Relaxed structures: P4/nmm ZrSiSe(001) on P-6m2 WC(10-10)

5 cells of ZrSiSe(001) on 8 of WC(10-10), with [2-10] along [1-213]; the film is strained by +1.8% and −0.7% in the plane and −0.6% along its normal. The learned potential PET-MAD placed the film on the substrate, for up to three pairs of terminations. DFT then relaxed up to 6 Å on each side of the interface, with the rest of the substrate held and the rest of the film rigid, and the same atoms of each slab alone.

The interface (40 C, 20 Se, 20 Si, 40 W and 20 Zr atoms), relaxed in r2SCAN+rVV10:
140
Lattice="5.6658 5.8098 0 -5.6658 5.8098 0 0 0 40.96" pbc="T T F"
W -0.002 2.905 6.762
W 2.83 2.905 6.762
W -2.835 5.809 6.762
W -0.002 5.809 6.762
W 2.83 5.809 6.762
W 5.663 5.809 6.762
W -0.002 8.714 6.762
W 2.83 8.714 6.762
C 1.413 1.452 7.489
C -1.42 4.357 7.489
C 1.413 4.357 7.489
C 4.246 4.357 7.489
C -1.42 7.262 7.489
C 1.413 7.262 7.489
C 4.246 7.262 7.489
C 1.413 10.167 7.489
W -0.001 1.452 9.193
W -2.834 4.357 9.193
W -0.002 4.357 9.193
W 2.831 4.357 9.193
W -2.834 7.262 9.193
W -0.001 7.262 9.193
W 2.831 7.262 9.193
W -0.001 10.167 9.193
C -1.421 2.905 10.049
C 1.411 2.905 10.049
C -4.254 5.81 10.049
C -1.421 5.81 10.049
C 1.411 5.81 10.049
C 4.244 5.81 10.049
C -1.422 8.715 10.049
C 1.411 8.715 10.049
W 0 0 11.723
W -2.833 2.905 11.723
W 0 2.905 11.723
W 2.833 2.905 11.723
W -2.833 5.81 11.723
W 0 5.81 11.723
W 2.833 5.81 11.723
W 0 8.715 11.723
C -1.416 1.453 12.562
C 1.416 1.452 12.562
C -4.249 4.357 12.562
C -1.416 4.357 12.562
C 1.416 4.357 12.562
C 4.249 4.357 12.562
C -1.416 7.262 12.562
C 1.416 7.262 12.562
W 0.004 1.457 14.241
W -2.834 4.357 14.233
W 0.004 4.358 14.237
W 2.832 4.355 14.248
W -2.834 7.266 14.248
W -0.004 7.263 14.236
W 2.833 7.264 14.233
W -0.005 10.164 14.24
C -1.412 2.906 15.05
C 1.421 2.905 15.098
C -4.253 5.811 15.073
C -1.423 5.814 15.06
C 1.423 5.808 15.063
C 4.251 5.81 15.069
C -1.422 8.716 15.091
C 1.412 8.716 15.051
W 0 0.004 16.77
W -2.832 2.905 16.757
W 0.007 2.898 16.775
W -2.822 5.832 16.773
W -0.004 5.811 16.751
W 2.819 5.789 16.775
W -0.009 8.726 16.768
W 2.832 2.906 16.859
C -1.436 4.362 17.342
C -1.429 1.478 17.361
C 1.407 4.392 17.444
C -1.402 7.232 17.424
C 1.429 7.264 17.365
C 1.424 10.146 17.378
C -1.382 10.178 17.434
C 1.38 1.44 17.461
Se -2.771 8.644 19.919
Se -0.512 3.974 20.002
Se -3.893 5.13 19.987
Se 4.022 6.333 20.001
Se 0.653 7.487 19.991
Zr -1.627 6.32 21.048
Zr 0.639 1.661 21.053
Zr 1.757 5.146 21.054
Zr 2.9 8.637 21.089
Zr -0.509 9.807 21.056
Si -1.062 2.246 23.204
Si 1.199 3.408 23.181
Si -2.202 4.578 23.192
Si 3.463 4.571 23.192
Si 0.064 5.735 23.193
Si -3.332 6.897 23.19
Si 2.331 6.892 23.194
Si -1.069 8.059 23.179
Si 1.192 9.222 23.203
Si 0.065 11.544 23.184
Zr -0.502 3.992 25.348
Zr -3.901 5.154 25.348
Zr 4.03 6.316 25.348
Zr 0.631 7.478 25.348
Zr -2.768 8.64 25.348
Se 0.631 1.668 26.37
Se 1.764 5.154 26.37
Se -1.635 6.316 26.37
Se 2.898 8.64 26.37
Se -0.502 9.802 26.37
Se -0.503 3.992 28.505
Se -3.903 5.154 28.505
Se 4.029 6.316 28.505
Se 0.63 7.478 28.505
Se -2.769 8.64 28.505
Zr 0.631 1.668 29.528
Zr 1.764 5.154 29.528
Zr -1.636 6.316 29.528
Zr 2.897 8.64 29.528
Zr -0.503 9.802 29.528
Si -1.07 2.249 31.681
Si 1.196 3.41 31.672
Si -2.203 4.572 31.672
Si 3.463 4.573 31.681
Si 0.063 5.735 31.681
Si -3.336 6.897 31.681
Si 2.329 6.896 31.672
Si -1.07 8.058 31.672
Si 1.196 9.221 31.681
Si 0.063 11.544 31.672
Zr -0.502 3.991 33.819
Zr -3.902 5.153 33.819
Zr 4.03 6.315 33.819
Zr 0.631 7.477 33.819
Zr -2.769 8.639 33.819
Se 0.631 1.667 34.937
Se 1.764 5.153 34.937
Se -1.635 6.315 34.937
Se 2.897 8.639 34.937
Se -0.502 9.801 34.937

The strained slab of P4/nmm ZrSiSe(001) alone (20 Se, 20 Si and 20 Zr atoms), relaxed in r2SCAN+rVV10:
60
Lattice="5.6658 5.8098 0 -5.6658 5.8098 0 0 0 28.8" pbc="T T F"
Se -0.559 4.067 6.898
Se -3.959 5.23 6.899
Se 3.973 6.392 6.899
Se 0.574 7.554 6.899
Se -2.826 8.716 6.897
Zr 0.573 1.744 8.021
Zr -2.826 2.906 8.02
Zr 1.706 5.23 8.02
Zr -1.693 6.392 8.02
Zr -0.56 9.878 8.02
Si -1.127 2.324 10.168
Si 1.14 3.487 10.16
Si -2.26 4.649 10.16
Si 3.405 4.648 10.168
Si -5.659 5.81 10.16
Si 0.006 5.81 10.168
Si -3.393 6.972 10.168
Si 2.273 6.973 10.16
Si -1.126 8.135 10.16
Si 1.139 9.295 10.168
Zr -0.559 4.067 12.313
Zr -3.958 5.229 12.313
Zr 3.974 6.391 12.313
Zr 0.574 7.553 12.313
Zr -2.825 8.715 12.313
Se 0.574 1.743 13.336
Se -2.825 2.905 13.336
Se 1.708 5.229 13.336
Se -1.692 6.391 13.336
Se -0.559 9.877 13.336
Se -0.56 4.067 15.47
Se -3.959 5.229 15.47
Se 3.973 6.391 15.47
Se 0.573 7.553 15.47
Se -2.826 8.715 15.47
Zr 0.574 1.743 16.493
Zr -2.826 2.905 16.493
Zr 1.707 5.229 16.493
Zr -1.693 6.391 16.493
Zr -0.559 9.877 16.493
Si -1.127 2.324 18.647
Si 1.139 3.485 18.637
Si -2.26 4.647 18.637
Si 3.406 4.648 18.647
Si -5.659 5.809 18.637
Si 0.006 5.81 18.647
Si -3.393 6.971 18.647
Si 2.273 6.971 18.637
Si -1.127 8.133 18.637
Si 1.14 9.296 18.647
Zr -0.559 4.066 20.784
Zr -3.959 5.228 20.784
Zr 3.973 6.389 20.784
Zr 0.574 7.551 20.784
Zr -2.825 8.713 20.784
Se 0.574 1.742 21.903
Se -2.825 2.904 21.903
Se 1.708 5.228 21.903
Se -1.692 6.39 21.903
Se -0.559 9.876 21.903
